Relaxed structures from a DFT study of interstitial Pt in Si (Fd-3m)

They can include metastable forms and reference structures, such as a clean host or a free molecule. Learned potentials proposed many of the starting structures, and made any amorphous part.

A periodic cell (PtSi256, charge +1, net moment 1 μB), relaxed in HSE06:
257
Lattice="-10.8781 10.8781 10.8781 10.8781 -10.8781 10.8781 10.8781 10.8781 -10.8781" pbc="T T T"
Si 9.517 9.524 -9.514
Si 8.158 10.881 -8.156
Si 9.518 6.803 -6.794
Si 6.801 9.522 -6.795
Si 12.23 9.514 -6.806
Si 9.517 12.236 -6.794
Si 5.44 5.438 -5.437
Si 10.876 5.44 -5.437
Si 8.159 8.161 -5.437
Si 13.585 8.152 -5.446
Si 5.442 10.882 -5.438
Si 10.876 10.873 -5.44
Si 9.517 4.08 -4.081
Si 6.8 6.799 -4.081
Si 12.232 6.798 -4.079
Si 4.082 9.52 -4.083
Si 9.518 9.518 -4.078
Si 6.8 12.243 -4.078
Si 4.091 14.964 -4.072
Si 5.44 2.72 -2.72
Si 16.318 2.721 -2.719
Si 2.72 5.437 -2.719
Si 8.16 5.441 -2.722
Si 13.595 5.437 -2.725
Si 5.439 8.157 -2.723
Si 10.879 8.161 -2.719
Si 2.753 10.882 -2.697
Si 8.158 10.88 -2.724
Si 5.446 13.602 -2.713
Si 6.799 4.084 -1.365
Si 12.237 4.079 -1.368
Si 4.078 6.801 -1.363
Si 9.518 6.802 -1.362
Si 14.949 6.791 -1.359
Si 6.797 9.523 -1.368
Si 9.517 12.235 -1.363
Si 4.076 17.674 -1.361
Si 1.386 9.541 -1.327
Si 4.097 12.245 -1.341
Si 2.71 2.718 -0.011
Si 8.161 2.72 -0.01
Si 13.6 2.726 -0.008
Si 0.002 5.424 0.016
Si 5.439 5.441 -0.004
Si 10.883 5.442 -0.009
Si 2.732 8.156 0.017
Si 8.159 8.168 -0.011
Si 0.015 10.881 0.038
Si 5.449 10.876 0.009
Si 2.717 13.601 0
Si 8.159 13.592 -0.004
Si 0.002 16.315 0
Si 6.783 1.357 1.321
Si 12.243 1.362 1.347
Si 4.066 4.082 1.343
Si 9.52 4.085 1.347
Si 6.796 6.814 1.343
Si 1.348 1.362 1.351
Si 17.678 1.358 1.358
Si -1.361 4.07 1.371
Si 14.957 4.079 1.36
Si 1.359 6.797 1.364
Si 12.237 6.799 1.36
Si -1.364 9.518 1.37
Si 4.088 9.52 1.371
Si 9.516 9.521 1.358
Si 1.373 12.248 1.38
Si 6.804 12.237 1.364
Si -1.351 14.971 1.381
Si 4.077 14.959 1.359
Si 1.361 17.675 1.359
Si 5.448 -2.71 2.729
Si 16.316 -2.712 2.727
Si 2.7 -0.007 2.701
Si 8.143 -0.015 2.662
Si 13.617 0.007 2.691
Si 0.001 2.715 2.727
Si 5.412 2.697 2.687
Si 16.319 2.719 2.715
Si 10.921 2.764 2.715
Si -2.72 5.436 2.722
Si 2.72 5.437 2.723
Si 13.605 5.447 2.719
Si 8.165 5.459 2.691
Si -0.002 8.154 2.725
Si 5.445 8.159 2.726
Si 10.877 8.161 2.715
Si -2.719 10.88 2.73
Si 2.726 10.877 2.73
Si 8.161 10.879 2.723
Si 0.006 13.604 2.733
Si 5.434 13.593 2.715
Si -2.722 16.325 2.73
Si 2.722 16.32 2.721
Si -0.005 19.033 2.715
Si 9.528 1.366 3.944
Si 12.267 -1.405 3.989
Si 6.755 4.107 3.99
Si 4.082 -4.076 4.079
Si 14.959 -4.081 4.079
Si 6.814 -1.344 4.094
Si 4.045 1.356 4.057
Si 14.963 1.358 4.076
Si 1.359 4.081 4.083
Si 12.258 4.101 4.104
Si 17.675 4.077 4.079
Si -1.363 6.797 4.082
Si 4.077 6.801 4.079
Si 9.516 6.805 4.076
Si -4.079 9.519 4.085
Si 1.358 9.518 4.079
Si 6.802 9.521 4.083
Si 12.235 9.517 4.078
Si -1.357 12.241 4.084
Si 4.082 12.238 4.084
Si 9.516 12.237 4.084
Si 6.794 14.95 4.072
Si -4.08 14.956 4.079
Si 1.366 14.964 4.087
Si 10.875 -5.442 5.443
Si 8.157 -2.771 5.422
Si 13.595 -2.718 5.438
Si 5.388 -0.001 5.423
Si -2.72 2.72 5.438
Si 2.716 2.718 5.443
Si 13.621 2.726 5.443
Si -5.435 5.44 5.439
Si -0.002 5.439 5.441
Si 5.44 5.437 5.438
Si 10.884 5.463 5.443
Si -2.719 8.158 5.441
Si 2.718 8.16 5.441
Si 8.161 8.163 5.44
Si -5.44 10.879 5.441
Si 0 10.877 5.441
Si 5.441 10.879 5.441
Si -2.721 13.598 5.441
Si 2.72 13.596 5.441
Si 8.153 13.596 5.438
Si 5.432 16.305 5.432
Si 11.037 -0.087 5.458
Si 8.069 2.878 5.461
Pt 8.838 0.679 6.119
Si 6.792 -4.104 6.795
Si 12.235 -4.077 6.8
Si 9.607 -1.519 6.776
Si 4.054 -1.366 6.795
Si 1.355 1.356 6.798
Si 6.639 1.447 6.78
Si 12.288 1.361 6.815
Si -1.361 4.077 6.797
Si 4.081 4.078 6.8
Si 9.519 4.13 6.815
Si -4.078 6.798 6.797
Si 1.358 6.8 6.797
Si 6.8 6.802 6.795
Si 12.244 6.811 6.806
Si -1.36 9.518 6.797
Si 4.079 9.52 6.797
Si 9.523 9.52 6.8
Si -4.081 12.239 6.797
Si 1.36 12.237 6.797
Si 6.798 12.238 6.8
Si -6.798 14.957 6.797
Si 4.078 14.953 6.799
Si 5.417 -2.741 8.134
Si 10.861 2.703 8.145
Si 8.16 -5.445 8.162
Si 10.921 -2.748 8.248
Si 2.713 0.002 8.162
Si -0.003 2.716 8.155
Si 5.409 2.764 8.249
Si -2.72 5.436 8.154
Si 2.717 5.441 8.159
Si 13.594 5.436 8.159
Si 8.161 5.473 8.181
Si -5.446 8.152 8.151
Si 0 8.16 8.159
Si 5.437 8.159 8.155
Si 10.881 8.166 8.166
Si -2.723 10.875 8.154
Si 2.721 10.88 8.156
Si 8.16 10.879 8.154
Si -0.001 13.597 8.153
Si 8.147 -0.006 8.295
Si 6.799 -6.801 9.523
Si 12.23 -6.799 9.512
Si 9.511 -4.1 9.547
Si 1.357 -1.359 9.523
Si 6.754 -1.404 9.523
Si 4.058 1.353 9.547
Si -4.075 4.083 9.523
Si 1.359 4.072 9.511
Si 12.228 4.07 9.509
Si -1.359 6.792 9.508
Si 4.081 6.798 9.515
Si 9.525 6.818 9.538
Si -9.515 9.523 9.523
Si -4.086 9.512 9.505
Si 1.364 9.52 9.513
Si 6.803 9.517 9.51
Si -6.806 12.239 9.508
Si -1.362 12.237 9.508
Si 4.081 12.238 9.516
Si 9.515 12.238 9.516
Si 9.533 1.375 9.576
Si 6.821 4.106 9.551
Si 8.16 -8.161 10.88
Si 5.438 -5.439 10.878
Si 2.719 -2.72 10.878
Si 8.156 -2.725 10.891
Si -0.003 0.002 10.88
Si 5.433 -0.002 10.891
Si 2.703 2.722 10.895
Si 8.161 2.736 10.917
Si -5.442 5.441 10.879
Si -0.002 5.43 10.867
Si 5.435 5.453 10.895
Si -2.73 8.145 10.857
Si -8.158 8.157 10.879
Si 2.72 8.159 10.874
Si 8.155 8.169 10.888
Si -5.453 10.868 10.858
Si 0 10.881 10.868
Si 5.448 10.879 10.867
Si 10.872 10.879 10.874
Si 6.792 -4.082 12.247
Si 4.076 -1.366 12.247
Si 1.35 1.359 12.249
Si 6.798 1.357 12.248
Si -1.358 4.068 12.229
Si 4.077 4.079 12.242
Si -4.083 6.801 12.238
Si 1.362 6.785 12.221
Si 6.8 6.808 12.249
Si -6.798 9.516 12.238
Si -1.363 9.502 12.199
Si 4.094 9.516 12.221
Si 5.439 -2.719 13.606
Si 2.716 0 13.6
Si -0.006 2.721 13.606
Si 5.434 2.718 13.603
Si -2.727 5.42 13.578
Si 2.717 5.44 13.601
Si -0.024 8.132 13.565
Si -1.364 6.765 14.935
Si 4.081 -4.077 14.963
Si 4.076 1.358 14.96
Si 1.361 4.079 14.961
Si 2.72 -2.715 16.317
Si 0 0 16.316
Si 2.719 2.718 16.319
Si 4.078 -1.358 17.675
Si 1.357 1.359 17.675
Si -1.364 4.075 17.676
Si 2.715 0 19.032
Si -0.004 2.717 19.033

A periodic cell (PtSi256), relaxed in HSE06:
257
Lattice="-10.8781 10.8781 10.8781 10.8781 -10.8781 10.8781 10.8781 10.8781 -10.8781" pbc="T T T"
Si 9.517 9.522 -9.517
Si 8.159 10.88 -8.157
Si 9.517 6.8 -6.795
Si 6.8 9.522 -6.796
Si 12.231 9.512 -6.805
Si 6.797 14.952 -6.797
Si 10.874 5.437 -5.438
Si 13.584 8.149 -5.444
Si 8.159 8.16 -5.437
Si 5.441 10.88 -5.437
Si 10.877 10.875 -5.442
Si 8.158 13.595 -5.438
Si 6.8 6.797 -4.081
Si 12.231 6.795 -4.079
Si 9.518 9.52 -4.08
Si 6.799 12.241 -4.076
Si 4.091 14.967 -4.074
Si 5.444 2.717 -2.718
Si 16.322 2.721 -2.722
Si 2.727 5.429 -2.719
Si 8.16 5.441 -2.721
Si 13.59 5.431 -2.722
Si 5.439 8.156 -2.723
Si 10.879 8.164 -2.722
Si 2.743 10.883 -2.71
Si 8.158 10.879 -2.722
Si 5.445 13.604 -2.714
Si 6.802 4.082 -1.36
Si 12.233 4.075 -1.362
Si 4.08 6.798 -1.361
Si 9.518 6.806 -1.366
Si 14.945 6.787 -1.358
Si 6.797 9.521 -1.365
Si 9.517 12.236 -1.362
Si 4.075 17.673 -1.359
Si 1.385 9.537 -1.334
Si 4.091 12.243 -1.35
Si 10.88 0.004 -0.002
Si 21.752 0.001 -0.002
Si 2.711 2.717 -0.007
Si 8.162 2.722 -0.002
Si 13.605 2.72 -0.01
Si 0 5.429 0.008
Si 5.439 5.44 -0.001
Si 10.878 5.447 -0.01
Si 2.731 8.157 0.012
Si 8.157 8.165 -0.007
Si 0.009 10.883 0.024
Si 5.445 10.878 0.004
Si 2.713 13.599 -0.005
Si 8.159 13.594 -0.002
Si 6.788 1.355 1.336
Si 4.067 4.081 1.348
Si 4.084 -1.362 1.365
Si 1.353 1.36 1.356
Si 12.251 1.364 1.351
Si 17.678 1.358 1.358
Si -1.36 4.073 1.367
Si 9.522 4.093 1.351
Si 14.958 4.078 1.359
Si 1.358 6.798 1.361
Si 6.798 6.809 1.352
Si 12.236 6.8 1.359
Si 4.086 9.52 1.367
Si 9.516 9.52 1.358
Si 1.369 12.243 1.373
Si 6.802 12.237 1.361
Si -1.355 14.967 1.373
Si 4.075 14.958 1.356
Si 1.36 17.673 1.356
Si 5.457 -2.701 2.738
Si 16.319 -2.715 2.724
Si 2.706 -0.005 2.71
Si 8.162 0.004 2.68
Si 13.606 -0.004 2.706
Si 0.001 2.717 2.725
Si 5.413 2.7 2.694
Si 16.317 2.716 2.717
Si 10.935 2.776 2.697
Si -2.721 5.432 2.726
Si 2.718 5.44 2.721
Si 8.154 5.448 2.706
Si 13.609 5.451 2.718
Si -0.004 8.156 2.72
Si 5.443 8.161 2.724
Si 10.874 8.159 2.717
Si -2.718 10.88 2.722
Si 2.723 10.878 2.726
Si 8.16 10.879 2.721
Si 0.005 13.604 2.726
Si 5.433 13.593 2.714
Si -2.721 16.321 2.726
Si 2.723 16.321 2.719
Si -0.005 19.031 2.714
Si 9.559 1.401 3.946
Si 12.261 -1.417 4.022
Si 6.741 4.102 4.022
Si 4.084 -4.074 4.078
Si 6.825 -1.333 4.107
Si -1.36 1.359 4.081
Si 4.055 1.355 4.069
Si 14.959 1.356 4.077
Si 1.359 4.082 4.083
Si 12.263 4.105 4.098
Si -1.362 6.797 4.081
Si 4.07 6.809 4.079
Si 9.514 6.801 4.077
Si -4.077 9.522 4.081
Si 1.354 9.52 4.078
Si 6.802 9.52 4.083
Si 12.232 9.517 4.081
Si -1.357 12.241 4.08
Si 4.08 12.237 4.083
Si -4.078 14.952 4.078
Si 1.365 14.963 4.083
Si 6.792 14.951 4.073
Si 10.88 -5.441 5.443
Si 8.162 -2.759 5.443
Si 13.606 -2.733 5.435
Si 5.399 0.004 5.443
Si 11.011 -0.042 5.397
Si 2.717 2.722 5.443
Si 13.621 2.729 5.444
Si 8.116 2.853 5.397
Si -5.433 5.443 5.439
Si -0.002 5.441 5.441
Si 5.425 5.448 5.435
Si 10.887 5.463 5.444
Si -2.718 8.16 5.44
Si 2.712 8.165 5.438
Si 8.16 8.161 5.441
Si -5.438 10.88 5.44
Si -0.003 10.879 5.439
Si 5.44 10.879 5.441
Si 10.875 10.878 5.44
Si -2.719 13.596 5.439
Si 2.717 13.594 5.44
Si 8.155 13.597 5.436
Si -5.433 16.31 5.438
Si 5.429 16.304 5.434
Pt 8.839 0.681 6.12
Si 6.788 -4.103 6.794
Si 12.251 -4.088 6.803
Si 9.559 -1.493 6.84
Si 4.055 -1.37 6.794
Si 14.959 -1.362 6.795
Si 1.357 1.358 6.797
Si 6.665 1.401 6.84
Si 12.277 1.356 6.795
Si -1.361 4.077 6.797
Si 4.07 4.093 6.803
Si 9.514 4.119 6.795
Si -4.077 6.8 6.798
Si 1.353 6.806 6.8
Si 6.796 6.801 6.795
Si 12.247 6.812 6.804
Si -6.798 9.522 6.798
Si -1.361 9.52 6.799
Si 4.077 9.52 6.797
Si 9.521 9.519 6.802
Si -4.078 12.237 6.799
Si 1.357 12.236 6.798
Si 6.8 12.238 6.798
Si -6.792 14.951 6.799
Si -1.362 14.956 6.798
Si 4.074 14.951 6.799
Si 5.413 -2.746 8.14
Si 10.85 2.692 8.131
Si 8.162 -5.441 8.161
Si 10.935 -2.743 8.216
Si 2.717 0.004 8.161
Si -0.003 2.716 8.155
Si 5.415 2.776 8.216
Si -2.719 5.437 8.155
Si 2.708 5.447 8.159
Si 13.592 5.433 8.16
Si 8.163 5.463 8.168
Si -5.445 8.153 8.154
Si -0.003 8.164 8.16
Si 5.436 8.159 8.155
Si 10.883 8.165 8.165
Si -2.723 10.875 8.158
Si 2.721 10.88 8.157
Si 8.159 10.878 8.157
Si -0.004 13.594 8.157
Si 8.116 -0.042 8.292
Si 6.802 -6.799 9.521
Si 12.233 -6.802 9.514
Si 9.522 -4.088 9.532
Si 1.359 -1.356 9.521
Si 6.741 -1.417 9.542
Si 4.07 1.364 9.532
Si -4.076 4.085 9.524
Si 1.356 4.075 9.514
Si 6.817 4.105 9.544
Si 12.218 4.06 9.5
Si -1.36 6.795 9.512
Si 4.078 6.8 9.517
Si 9.523 6.812 9.528
Si -9.514 9.522 9.524
Si -4.086 9.512 9.512
Si 1.362 9.522 9.518
Si 6.8 9.517 9.513
Si -6.804 12.238 9.512
Si -1.363 12.236 9.516
Si 4.086 12.238 9.512
Si 9.516 12.237 9.517
Si 9.514 1.356 9.558
Si 8.16 -8.16 10.88
Si 5.439 -5.44 10.879
Si 2.718 -2.719 10.879
Si 8.154 -2.733 10.887
Si -0.002 0.002 10.88
Si 5.425 -0.004 10.887
Si 2.708 2.72 10.886
Si 8.163 2.729 10.902
Si -5.44 5.443 10.882
Si -0.003 5.431 10.871
Si 10.879 5.433 10.873
Si 5.437 5.451 10.89
Si -2.725 8.149 10.865
Si -8.155 8.158 10.882
Si 2.72 8.16 10.877
Si 8.158 8.165 10.882
Si -5.449 10.873 10.865
Si 5.445 10.877 10.871
Si 6.798 -4.088 12.248
Si 4.07 -1.36 12.248
Si 9.514 -1.362 12.24
Si 1.353 1.36 12.245
Si 6.796 1.356 12.24
Si -1.36 4.073 12.234
Si 4.078 4.078 12.239
Si -4.082 6.804 12.243
Si 1.361 6.787 12.226
Si 6.8 6.806 12.245
Si -1.365 9.508 12.214
Si 4.089 9.518 12.23
Si 5.443 -2.715 13.6
Si 2.712 -0.001 13.604
Si -0.003 2.721 13.603
Si 5.436 2.716 13.598
Si -2.725 5.426 13.588
Si 2.72 5.438 13.599
Si -0.02 8.133 13.572
Si -1.365 6.775 14.948
Si 4.086 -4.072 14.96
Si -1.361 1.36 14.96
Si 4.077 1.358 14.959
Si 1.362 4.079 14.961
Si 4.089 6.79 14.957
Si 2.723 -2.713 16.317
Si 2.721 2.718 16.319
Si 1.357 1.359 17.675
Si -1.362 4.077 17.675
Si 2.717 0.001 19.033
Si -0.004 2.717 19.033

A periodic cell (PtSi256, charge +1, net moment 1 μB), relaxed in DD-r2SCAN (8.5% exact exchange):
257
Lattice="-10.8755 10.8755 10.8755 10.8755 -10.8755 10.8755 10.8755 10.8755 -10.8755" pbc="T T T"
Si 9.514 9.522 -9.512
Si 8.156 10.878 -8.153
Si 9.515 6.801 -6.792
Si 6.799 9.52 -6.793
Si 12.227 9.512 -6.803
Si 9.515 12.233 -6.792
Si 6.795 14.952 -6.798
Si 5.438 5.436 -5.436
Si 10.873 5.438 -5.436
Si 13.581 8.149 -5.445
Si 8.157 8.159 -5.435
Si 5.441 10.879 -5.436
Si 10.874 10.871 -5.438
Si 9.514 4.079 -4.079
Si 6.798 6.797 -4.08
Si 12.229 6.796 -4.078
Si 4.081 9.518 -4.081
Si 9.516 9.516 -4.076
Si 6.798 12.239 -4.077
Si 4.09 14.961 -4.071
Si 5.438 2.719 -2.719
Si 16.314 2.72 -2.718
Si 2.72 5.436 -2.718
Si 8.158 5.44 -2.721
Si 13.591 5.435 -2.724
Si 5.438 8.155 -2.722
Si 10.876 8.159 -2.718
Si 2.751 10.879 -2.697
Si 8.156 10.877 -2.723
Si 5.445 13.598 -2.712
Si 6.798 4.083 -1.364
Si 12.234 4.078 -1.367
Si 17.673 4.076 -1.355
Si 4.077 6.8 -1.362
Si 9.515 6.8 -1.362
Si 14.946 6.79 -1.359
Si 6.796 9.521 -1.367
Si 9.515 12.232 -1.362
Si 4.075 17.67 -1.36
Si 1.384 9.538 -1.328
Si 4.096 12.242 -1.341
Si 2.71 2.717 -0.01
Si 8.159 2.72 -0.009
Si 13.597 2.725 -0.008
Si 0.002 5.423 0.016
Si 5.438 5.439 -0.004
Si 10.881 5.441 -0.008
Si 2.731 8.154 0.016
Si 8.157 8.166 -0.01
Si 0.015 10.878 0.038
Si 5.448 10.873 0.009
Si 2.717 13.597 0.001
Si 8.157 13.588 -0.004
Si 0.002 16.312 0.001
Si 6.781 1.357 1.322
Si 12.24 1.362 1.347
Si 4.065 4.081 1.344
Si 9.518 4.084 1.347
Si 6.794 6.812 1.344
Si 1.348 1.362 1.351
Si 17.674 1.357 1.358
Si -1.361 4.069 1.37
Si 14.953 4.078 1.36
Si 1.358 6.796 1.364
Si 12.234 6.797 1.36
Si -1.363 9.515 1.37
Si 4.086 9.518 1.37
Si 9.513 9.518 1.358
Si 1.372 12.244 1.38
Si 6.802 12.234 1.364
Si -1.351 14.967 1.38
Si 4.076 14.956 1.36
Si 1.361 17.671 1.36
Si 5.444 -2.712 2.727
Si 16.313 -2.712 2.726
Si 2.7 -0.007 2.701
Si 8.141 -0.016 2.662
Si 13.613 0.006 2.692
Si 0 2.714 2.727
Si 5.412 2.697 2.688
Si 16.315 2.718 2.715
Si 10.917 2.762 2.715
Si -2.719 5.435 2.722
Si 2.719 5.435 2.722
Si 13.601 5.445 2.719
Si 8.162 5.457 2.692
Si -0.002 8.152 2.724
Si 5.444 8.157 2.726
Si 10.874 8.159 2.715
Si -2.718 10.877 2.729
Si 2.725 10.874 2.729
Si 8.159 10.876 2.722
Si 0.006 13.601 2.733
Si 5.434 13.59 2.715
Si -2.721 16.32 2.73
Si 2.721 16.316 2.72
Si -0.005 19.029 2.715
Si 9.526 1.366 3.943
Si 12.262 -1.402 3.993
Si 6.755 4.105 3.994
Si 4.08 -4.076 4.078
Si 14.956 -4.08 4.078
Si 6.81 -1.346 4.09
Si 4.044 1.356 4.057
Si 14.959 1.358 4.075
Si 1.358 4.08 4.082
Si 12.255 4.099 4.102
Si -1.362 6.795 4.081
Si 4.076 6.799 4.078
Si 9.514 6.803 4.075
Si -4.078 9.517 4.084
Si 1.358 9.516 4.079
Si 6.8 9.519 4.082
Si 12.232 9.515 4.078
Si -1.357 12.238 4.083
Si 4.081 12.235 4.084
Si 9.514 12.234 4.083
Si 6.793 14.946 4.072
Si -4.079 14.952 4.079
Si 1.365 14.96 4.086
Si 10.873 -5.441 5.442
Si 8.153 -2.77 5.422
Si 13.592 -2.718 5.437
Si 5.386 -0.003 5.422
Si -2.72 2.719 5.437
Si 2.715 2.717 5.441
Si 13.618 2.726 5.442
Si -5.433 5.439 5.438
Si -0.002 5.437 5.44
Si 5.438 5.436 5.437
Si 10.882 5.462 5.442
Si -2.718 8.156 5.44
Si 2.717 8.158 5.44
Si 8.159 8.161 5.439
Si -5.439 10.876 5.44
Si 0 10.875 5.44
Si 5.439 10.876 5.44
Si -2.72 13.595 5.44
Si 2.719 13.592 5.44
Si 8.151 13.593 5.437
Si 5.43 16.301 5.431
Si 11.031 -0.081 5.455
Si 8.074 2.874 5.458
Pt 8.835 0.679 6.118
Si 6.789 -4.103 6.794
Si 12.233 -4.077 6.798
Si 9.598 -1.515 6.778
Si 4.053 -1.367 6.794
Si 1.355 1.356 6.796
Si 6.641 1.441 6.78
Si 12.286 1.362 6.814
Si -1.361 4.076 6.795
Si 4.079 4.078 6.798
Si 9.518 4.13 6.814
Si -4.077 6.797 6.796
Si 1.358 6.798 6.796
Si 6.798 6.8 6.794
Si 12.241 6.81 6.805
Si -1.359 9.515 6.796
Si 4.078 9.517 6.796
Si 9.52 9.517 6.799
Si -4.08 12.236 6.796
Si 1.359 12.234 6.796
Si 6.796 12.235 6.799
Si 4.076 14.949 6.798
Si -6.797 14.953 6.796
Si 5.417 -2.739 8.133
Si 10.862 2.706 8.146
Si -5.444 8.151 8.149
Si 8.158 -5.444 8.161
Si 10.916 -2.746 8.242
Si 2.712 0.002 8.161
Si -0.004 2.715 8.153
Si 5.41 2.762 8.242
Si -2.719 5.434 8.152
Si 2.716 5.439 8.158
Si 13.591 5.435 8.157
Si 8.159 5.471 8.179
Si 0 8.158 8.157
Si 5.436 8.157 8.153
Si 10.879 8.164 8.163
Si -2.722 10.873 8.153
Si 2.72 10.878 8.154
Si 8.158 10.876 8.152
Si -0.001 13.594 8.152
Si 8.145 -0.007 8.292
Si 12.228 -6.798 9.51
Si 9.509 -4.098 9.543
Si 1.357 -1.359 9.521
Si 6.754 -1.403 9.52
Si 4.059 1.353 9.543
Si -4.074 4.082 9.52
Si 1.359 4.071 9.51
Si 6.819 4.104 9.548
Si 12.227 4.071 9.509
Si -1.359 6.79 9.506
Si 4.08 6.796 9.513
Si 9.522 6.816 9.535
Si -9.513 9.521 9.521
Si -4.085 9.51 9.503
Si 1.363 9.517 9.511
Si 6.801 9.515 9.509
Si -6.805 12.236 9.506
Si -1.361 12.234 9.507
Si 4.08 12.235 9.514
Si 9.512 12.234 9.514
Si 9.531 1.375 9.573
Si 8.158 -8.159 10.878
Si 5.437 -5.438 10.876
Si 2.718 -2.719 10.876
Si 8.154 -2.725 10.889
Si -0.003 0.002 10.878
Si 5.431 -0.002 10.888
Si 2.703 2.721 10.892
Si 8.159 2.735 10.914
Si -5.44 5.439 10.876
Si -0.002 5.429 10.866
Si 5.434 5.451 10.892
Si -2.729 8.143 10.855
Si -8.156 8.155 10.876
Si 2.72 8.157 10.872
Si 8.154 8.167 10.885
Si -5.452 10.866 10.856
Si 0 10.879 10.866
Si 5.446 10.877 10.865
Si 10.869 10.876 10.872
Si 6.791 -4.082 12.244
Si 4.075 -1.365 12.244
Si 1.35 1.358 12.246
Si 6.796 1.356 12.245
Si -1.358 4.068 12.226
Si 4.076 4.078 12.239
Si -4.082 6.798 12.234
Si 1.362 6.784 12.219
Si 6.798 6.806 12.245
Si -6.797 9.513 12.234
Si -1.363 9.5 12.197
Si 4.093 9.514 12.219
Si 5.438 -2.718 13.602
Si 2.716 0 13.597
Si -0.006 2.72 13.602
Si 5.433 2.718 13.6
Si -2.726 5.419 13.576
Si 2.716 5.438 13.598
Si -0.023 8.131 13.564
Si -1.363 6.764 14.932
Si 4.08 -4.076 14.96
Si 4.075 1.357 14.957
Si 1.36 4.077 14.958
Si 2.72 -2.714 16.313
Si 0 0 16.312
Si 2.718 2.717 16.316
Si 4.077 -1.357 17.671
Si 1.356 1.359 17.671
Si -1.363 4.074 17.672
Si 2.715 0 19.028
Si -0.004 2.716 19.029
